Relaxed structures: P63mc GaN(11-20) on R-3c Al6Ge5(10-11)

2 cells of GaN(11-20) on 1 of Al6Ge5(10-11), with [1-10-1] along [1-10-1]; the film is strained by +3.6% and −1.8% in the plane and −0.6% along its normal. The learned potential PET-MAD placed the film on the substrate, for up to three pairs of terminations. DFT then relaxed up to 6 Å on each side of the interface, with the rest of the substrate held and the rest of the film rigid, and the same atoms of each slab alone.

The strained slab of P63mc GaN(11-20) alone (48 Ga and 48 N atoms), relaxed in r2SCAN+rVV10:
96
Lattice="7.6489 0 0 -0.8778 7.5983 0 0 0 30.72" pbc="T T F"
N 7.21 0.462 6.69
N 2.652 1.116 6.689
N 2.947 4.261 6.689
N 6.038 4.915 6.689
Ga 1.88 2.789 6.901
Ga 4.698 3.686 6.901
Ga 5.265 6.589 6.901
Ga 0.435 7.486 6.901
Ga 3.806 0.922 8.204
Ga 6.885 1.586 8.204
N 5.098 2.368 8.245
N 0.524 3.035 8.245
Ga -0.457 4.721 8.204
Ga 2.622 5.386 8.204
N 0.835 6.167 8.245
N 3.91 6.834 8.245
N 7.228 0.486 9.831
N 2.674 1.136 9.831
N 2.964 4.286 9.831
N 6.059 4.935 9.831
Ga 1.67 2.833 9.85
Ga 4.765 3.483 9.85
Ga 5.056 6.632 9.85
Ga 0.502 7.282 9.85
Ga 3.795 0.935 11.404
Ga 6.899 1.577 11.405
N 5.102 2.375 11.411
N 0.53 3.04 11.41
Ga -0.469 4.735 11.404
Ga 2.636 5.376 11.405
N 0.838 6.174 11.411
N 3.916 6.84 11.41
N 7.232 0.48 12.985
N 2.667 1.14 12.984
Ga 1.663 2.835 12.984
Ga 4.768 3.477 12.985
N 2.969 4.279 12.985
N 6.053 4.939 12.984
Ga 5.049 6.634 12.984
Ga 0.504 7.277 12.985
Ga 3.795 0.935 14.566
Ga 6.899 1.578 14.567
N 5.1 2.379 14.567
N 0.535 3.04 14.566
Ga -0.469 4.734 14.566
Ga 2.636 5.377 14.567
N 0.837 6.178 14.567
N 3.921 6.839 14.566
N 7.232 0.48 16.148
N 2.667 1.14 16.148
Ga 1.663 2.835 16.148
Ga 4.768 3.477 16.148
N 2.969 4.279 16.148
N 6.053 4.939 16.148
Ga 5.049 6.634 16.148
Ga 0.504 7.277 16.148
Ga 3.795 0.935 17.73
Ga 6.899 1.578 17.73
N 5.1 2.379 17.73
N 0.535 3.04 17.729
Ga -0.469 4.734 17.73
Ga 2.636 5.377 17.73
N 0.837 6.178 17.73
N 3.921 6.839 17.729
N 7.232 0.48 19.312
N 2.667 1.14 19.311
Ga 1.663 2.835 19.311
Ga 4.768 3.477 19.312
N 2.969 4.279 19.312
N 6.053 4.939 19.311
Ga 5.049 6.634 19.311
Ga 0.504 7.277 19.312
Ga 3.805 0.935 20.864
Ga 6.899 1.586 20.864
N 5.098 2.39 20.894
N 0.546 3.038 20.894
Ga -0.459 4.734 20.864
Ga 2.635 5.386 20.864
N 0.835 6.189 20.894
N 3.931 6.837 20.894
N 7.23 0.476 22.476
N 2.663 1.137 22.475
Ga 1.68 2.823 22.517
Ga 4.754 3.492 22.516
N 2.967 4.275 22.476
N 6.048 4.936 22.475
Ga 5.066 6.623 22.517
Ga 0.491 7.291 22.516
Ga 4.021 0.887 23.806
Ga 6.826 1.797 23.807
Ga -0.242 4.687 23.806
Ga 2.563 5.596 23.807
N 5.076 2.367 24.036
N 0.526 3.014 24.036
N 0.813 6.166 24.036
N 3.911 6.813 24.036
